Relaxed structures from a DFT study of BCl3 adsorbed on bare Ru(0001)

They can include metastable forms and reference structures, such as a clean host or a free molecule. Learned potentials proposed many of the starting structures, and made any amorphous part.

A slab (BCl3Ru64), relaxed in r2SCAN+rVV10 with the first 32 atoms held:
68
Lattice="10.788 0 0 -5.394 9.3427 0 0 0 27" pbc="T T F"
Ru 0 1.557 5
Ru 2.697 1.557 5
Ru 5.394 1.557 5
Ru 8.091 1.557 5
Ru -1.349 3.893 5
Ru 1.349 3.893 5
Ru 4.045 3.893 5
Ru 6.743 3.893 5
Ru -2.697 6.229 5
Ru 0 6.229 5
Ru 2.697 6.229 5
Ru 5.394 6.229 5
Ru -4.045 8.564 5
Ru -1.349 8.564 5
Ru 1.349 8.564 5
Ru 4.045 8.564 5
Ru 1.349 0.779 7.126
Ru 4.045 0.779 7.126
Ru 6.743 0.779 7.126
Ru 9.44 0.779 7.126
Ru 0 3.114 7.126
Ru 2.697 3.114 7.126
Ru 5.394 3.114 7.126
Ru 8.091 3.114 7.126
Ru -1.349 5.45 7.126
Ru 1.349 5.45 7.126
Ru 4.045 5.45 7.126
Ru 6.743 5.45 7.126
Ru -2.697 7.786 7.126
Ru 0 7.786 7.126
Ru 2.697 7.786 7.126
Ru 5.394 7.786 7.126
Ru 8.107 1.549 9.244
Ru 5.396 1.55 9.243
Ru -1.342 3.889 9.233
Ru 4.055 3.889 9.236
Ru 0.015 6.219 9.244
Ru 2.701 6.22 9.243
Ru -4.037 8.558 9.237
Ru -1.341 8.566 9.243
Ru 1.357 8.559 9.24
Ru 4.055 8.566 9.243
Ru 0.011 1.555 9.266
Ru 2.703 1.554 9.264
Ru 1.357 3.885 9.265
Ru 6.751 3.883 9.259
Ru -2.684 6.226 9.259
Ru 5.399 6.226 9.258
Ru 9.399 0.747 11.287
Ru 4.095 0.75 11.286
Ru 6.746 0.776 11.292
Ru 5.421 3.111 11.282
Ru 8.072 3.11 11.283
Ru 6.749 5.446 11.293
Ru -1.354 5.469 11.283
Ru 1.356 5.501 11.286
Ru 4.063 5.471 11.284
Ru -2.68 7.764 11.282
Ru 0.004 7.784 11.292
Ru 2.7 7.785 11.292
Ru 5.384 7.761 11.284
Ru 1.354 0.741 11.362
Ru -0.021 3.127 11.367
Ru 2.732 3.129 11.363
B 1.34 2.349 13.134
Cl 1.347 0.584 13.815
Cl -0.186 3.232 13.818
Cl 2.873 3.228 13.813

A slab (BCl3Ru64), relaxed in r2SCAN+rVV10 with the first 32 atoms held:
68
Lattice="10.788 0 0 -5.394 9.3427 0 0 0 27" pbc="T T F"
Ru 0 1.557 5
Ru 2.697 1.557 5
Ru 5.394 1.557 5
Ru 8.091 1.557 5
Ru -1.349 3.893 5
Ru 1.349 3.893 5
Ru 4.045 3.893 5
Ru 6.743 3.893 5
Ru -2.697 6.229 5
Ru 0 6.229 5
Ru 2.697 6.229 5
Ru 5.394 6.229 5
Ru -4.045 8.564 5
Ru -1.349 8.564 5
Ru 1.349 8.564 5
Ru 4.045 8.564 5
Ru 1.349 0.779 7.126
Ru 4.045 0.779 7.126
Ru 6.743 0.779 7.126
Ru 9.44 0.779 7.126
Ru 0 3.114 7.126
Ru 2.697 3.114 7.126
Ru 5.394 3.114 7.126
Ru 8.091 3.114 7.126
Ru -1.349 5.45 7.126
Ru 1.349 5.45 7.126
Ru 4.045 5.45 7.126
Ru 6.743 5.45 7.126
Ru -2.697 7.786 7.126
Ru 0 7.786 7.126
Ru 2.697 7.786 7.126
Ru 5.394 7.786 7.126
Ru 8.105 1.55 9.243
Ru -1.351 3.885 9.234
Ru 4.062 3.896 9.189
Ru 0.009 6.221 9.24
Ru -4.046 8.552 9.233
Ru -1.342 8.561 9.24
Ru 1.354 8.558 9.244
Ru 4.055 8.564 9.242
Ru 0.005 1.55 9.264
Ru 2.697 1.568 9.268
Ru 5.396 1.555 9.262
Ru 1.369 3.873 9.27
Ru 6.757 3.88 9.251
Ru -2.682 6.228 9.259
Ru 2.706 6.219 9.261
Ru 5.396 6.234 9.25
Ru 4.081 0.739 11.287
Ru 9.399 0.748 11.294
Ru 6.757 0.764 11.289
Ru 5.408 3.107 11.306
Ru 8.071 3.103 11.283
Ru -1.359 5.458 11.279
Ru 1.339 5.492 11.287
Ru 4.05 5.463 11.312
Ru 6.781 5.468 11.28
Ru -2.689 7.761 11.275
Ru 0.001 7.783 11.289
Ru 2.695 7.799 11.29
Ru 5.378 7.768 11.285
Ru 1.355 0.726 11.361
Ru -0.032 3.141 11.358
Ru 2.684 3.102 11.456
B 1.386 2.346 12.907
Cl 4.143 3.939 13.227
Cl 1.755 0.778 13.846
Cl 0.189 3.405 13.858

A slab (BCl3Ru64), relaxed in rev-vdW-DF2 with the first 32 atoms held:
68
Lattice="10.8452 0 0 -5.4226 9.3922 0 0 0 27.1431" pbc="T T F"
Ru 0 1.565 5.026
Ru 2.711 1.565 5.026
Ru 5.423 1.565 5.026
Ru 8.134 1.565 5.026
Ru -1.356 3.914 5.026
Ru 1.356 3.914 5.026
Ru 4.066 3.914 5.026
Ru 6.779 3.914 5.026
Ru -2.711 6.262 5.026
Ru 0 6.262 5.026
Ru 2.711 6.262 5.026
Ru 5.423 6.262 5.026
Ru -4.066 8.609 5.026
Ru -1.356 8.609 5.026
Ru 1.356 8.609 5.026
Ru 4.066 8.609 5.026
Ru 1.356 0.783 7.164
Ru 4.066 0.783 7.164
Ru 6.779 0.783 7.164
Ru 9.49 0.783 7.164
Ru 0 3.131 7.164
Ru 2.711 3.131 7.164
Ru 5.423 3.131 7.164
Ru 8.134 3.131 7.164
Ru -1.356 5.479 7.164
Ru 1.356 5.479 7.164
Ru 4.066 5.479 7.164
Ru 6.779 5.479 7.164
Ru -2.711 7.827 7.164
Ru 0 7.827 7.164
Ru 2.711 7.827 7.164
Ru 5.423 7.827 7.164
Ru 0.006 1.562 9.315
Ru 2.713 1.565 9.297
Ru 5.429 1.556 9.303
Ru 8.145 1.564 9.295
Ru -1.349 3.905 9.295
Ru 1.363 3.904 9.295
Ru 4.073 3.909 9.296
Ru 6.788 3.908 9.298
Ru -2.7 6.26 9.303
Ru 0.008 6.257 9.284
Ru 2.714 6.26 9.303
Ru 5.43 6.259 9.296
Ru -4.066 8.609 9.296
Ru -1.348 8.606 9.284
Ru 1.363 8.605 9.284
Ru 4.079 8.608 9.295
Ru 4.094 0.786 11.343
Ru 6.761 0.785 11.343
Ru 2.762 3.159 11.349
Ru 8.095 3.154 11.348
Ru -1.366 5.493 11.343
Ru 1.376 5.496 11.344
Ru -2.701 7.802 11.343
Ru 2.707 7.801 11.344
Ru 5.424 7.769 11.349
Ru 1.406 0.754 11.428
Ru 9.445 0.753 11.425
Ru 5.426 3.119 11.352
Ru 0.004 3.185 11.425
Ru 4.065 5.48 11.352
Ru 6.79 5.482 11.352
Ru 0.001 7.827 11.356
B 0.03 1.548 13.147
Cl 1.567 0.661 13.87
Cl 9.345 0.664 13.872
Cl 0.03 3.315 13.872

A slab (BCl3Ru64), relaxed in vdW-DF2 with the first 32 atoms held:
68
Lattice="11.1785 0 0 -5.5893 9.6809 0 0 0 27.9774" pbc="T T F"
Ru 0 1.613 5.181
Ru 2.795 1.613 5.181
Ru 5.589 1.613 5.181
Ru 8.384 1.613 5.181
Ru -1.398 4.034 5.181
Ru 1.398 4.034 5.181
Ru 4.191 4.034 5.181
Ru 6.987 4.034 5.181
Ru -2.795 6.455 5.181
Ru 0 6.455 5.181
Ru 2.795 6.455 5.181
Ru 5.589 6.455 5.181
Ru -4.191 8.874 5.181
Ru -1.398 8.874 5.181
Ru 1.398 8.874 5.181
Ru 4.191 8.874 5.181
Ru 1.398 0.807 7.384
Ru 4.191 0.807 7.384
Ru 6.987 0.807 7.384
Ru 9.782 0.807 7.384
Ru 0 3.227 7.384
Ru 2.795 3.227 7.384
Ru 5.589 3.227 7.384
Ru 8.384 3.227 7.384
Ru -1.398 5.647 7.384
Ru 1.398 5.647 7.384
Ru 4.191 5.647 7.384
Ru 6.987 5.647 7.384
Ru -2.795 8.068 7.384
Ru 0 8.068 7.384
Ru 2.795 8.068 7.384
Ru 5.589 8.068 7.384
Ru 0.026 1.599 9.622
Ru 2.788 1.61 9.574
Ru 5.597 1.606 9.589
Ru 8.392 1.609 9.586
Ru -1.39 4.029 9.586
Ru 1.405 4.024 9.58
Ru 4.2 4.031 9.581
Ru 6.998 4.027 9.581
Ru 5.596 6.448 9.581
Ru -2.784 6.452 9.589
Ru 0.006 6.451 9.568
Ru 2.798 6.452 9.581
Ru -4.192 8.882 9.574
Ru -1.396 8.873 9.567
Ru 1.403 8.871 9.568
Ru 4.204 8.872 9.58
Ru 4.215 0.815 11.685
Ru 6.969 0.804 11.689
Ru 9.741 0.771 11.739
Ru 5.599 3.218 11.701
Ru 8.352 3.245 11.693
Ru 0.011 3.28 11.739
Ru 2.843 3.261 11.69
Ru 4.191 5.648 11.694
Ru 6.999 5.643 11.701
Ru -1.404 5.664 11.689
Ru 1.412 5.672 11.686
Ru -2.79 8.043 11.685
Ru 2.781 8.042 11.686
Ru 5.584 8.008 11.69
Ru -0.001 8.068 11.698
Ru 1.419 0.794 11.897
B 0.412 1.375 13.788
Cl 9.982 0.541 14.344
Cl 0.331 3.186 14.344
Cl 1.94 0.494 14.498

A slab (BCl3Ru64), relaxed in rev-vdW-DF2 with the first 32 atoms held:
68
Lattice="10.8452 0 0 -5.4226 9.3922 0 0 0 27.1431" pbc="T T F"
Ru 0 1.565 5.026
Ru 2.711 1.565 5.026
Ru 5.423 1.565 5.026
Ru 8.134 1.565 5.026
Ru -1.356 3.914 5.026
Ru 1.356 3.914 5.026
Ru 4.066 3.914 5.026
Ru 6.779 3.914 5.026
Ru -2.711 6.262 5.026
Ru 0 6.262 5.026
Ru 2.711 6.262 5.026
Ru 5.423 6.262 5.026
Ru -4.066 8.609 5.026
Ru -1.356 8.609 5.026
Ru 1.356 8.609 5.026
Ru 4.066 8.609 5.026
Ru 1.356 0.783 7.164
Ru 4.066 0.783 7.164
Ru 6.779 0.783 7.164
Ru 9.49 0.783 7.164
Ru 0 3.131 7.164
Ru 2.711 3.131 7.164
Ru 5.423 3.131 7.164
Ru 8.134 3.131 7.164
Ru -1.356 5.479 7.164
Ru 1.356 5.479 7.164
Ru 4.066 5.479 7.164
Ru 6.779 5.479 7.164
Ru -2.711 7.827 7.164
Ru 0 7.827 7.164
Ru 2.711 7.827 7.164
Ru 5.423 7.827 7.164
Ru 0.015 1.557 9.306
Ru 2.71 1.558 9.274
Ru 5.436 1.555 9.293
Ru 8.137 1.566 9.299
Ru -1.352 3.904 9.305
Ru 1.356 3.909 9.303
Ru 4.079 3.921 9.292
Ru 6.795 3.911 9.302
Ru -2.703 6.257 9.301
Ru 0.008 6.256 9.294
Ru 2.716 6.256 9.3
Ru 5.427 6.252 9.299
Ru -4.062 8.609 9.273
Ru -1.353 8.598 9.295
Ru 1.357 8.612 9.287
Ru 4.078 8.608 9.297
Ru 6.785 0.765 11.345
Ru 2.745 3.143 11.35
Ru 1.364 5.507 11.346
Ru 2.697 7.803 11.342
Ru 5.431 7.79 11.35
Ru 1.382 0.738 11.41
Ru 9.428 0.75 11.421
Ru 4.053 0.78 11.37
Ru 5.434 3.123 11.363
Ru 8.115 3.15 11.353
Ru -0.004 3.188 11.42
Ru -1.369 5.494 11.353
Ru 4.066 5.519 11.351
Ru 6.799 5.487 11.352
Ru -2.722 7.834 11.353
Ru 0.006 7.816 11.352
B 0.135 1.43 12.927
Cl 4.093 2.357 13.288
Cl 9.728 0.373 13.871
Cl 0.355 3.033 13.884

A slab (BCl3Ru64), relaxed in vdW-DF2 with the first 32 atoms held:
68
Lattice="11.1785 0 0 -5.5893 9.6809 0 0 0 27.9774" pbc="T T F"
Ru 0 1.613 5.181
Ru 2.795 1.613 5.181
Ru 5.589 1.613 5.181
Ru 8.384 1.613 5.181
Ru -1.398 4.034 5.181
Ru 1.398 4.034 5.181
Ru 4.191 4.034 5.181
Ru 6.987 4.034 5.181
Ru -2.795 6.455 5.181
Ru 0 6.455 5.181
Ru 2.795 6.455 5.181
Ru 5.589 6.455 5.181
Ru -4.191 8.874 5.181
Ru -1.398 8.874 5.181
Ru 1.398 8.874 5.181
Ru 4.191 8.874 5.181
Ru 1.398 0.807 7.384
Ru 4.191 0.807 7.384
Ru 6.987 0.807 7.384
Ru 9.782 0.807 7.384
Ru 0 3.227 7.384
Ru 2.795 3.227 7.384
Ru 5.589 3.227 7.384
Ru 8.384 3.227 7.384
Ru -1.398 5.647 7.384
Ru 1.398 5.647 7.384
Ru 4.191 5.647 7.384
Ru 6.987 5.647 7.384
Ru -2.795 8.068 7.384
Ru 0 8.068 7.384
Ru 2.795 8.068 7.384
Ru 5.589 8.068 7.384
Ru 0.016 1.604 9.598
Ru 2.792 1.603 9.558
Ru 5.603 1.604 9.58
Ru 8.391 1.612 9.59
Ru -1.392 4.024 9.595
Ru 1.396 4.028 9.594
Ru 4.206 4.043 9.577
Ru 7.002 4.031 9.589
Ru -2.787 6.45 9.586
Ru 0.007 6.449 9.578
Ru 2.798 6.448 9.582
Ru 5.593 6.442 9.583
Ru -4.187 8.876 9.554
Ru -1.398 8.865 9.584
Ru 1.398 8.877 9.57
Ru 4.203 8.874 9.581
Ru 4.17 0.796 11.717
Ru 6.997 0.787 11.69
Ru 2.828 3.245 11.688
Ru 5.606 3.221 11.709
Ru 8.363 3.246 11.698
Ru -1.411 5.662 11.698
Ru 1.404 5.676 11.69
Ru 4.187 5.691 11.694
Ru 7.009 5.655 11.697
Ru 2.777 8.044 11.683
Ru 5.598 8.022 11.689
Ru -2.809 8.081 11.698
Ru 0.006 8.056 11.697
Ru 1.409 0.762 11.778
Ru 9.714 0.776 11.777
Ru -0.01 3.287 11.764
B 0.155 1.413 13.36
Cl 4.235 2.43 13.746
Cl 10.14 0.315 14.349
Cl 0.396 3.008 14.345
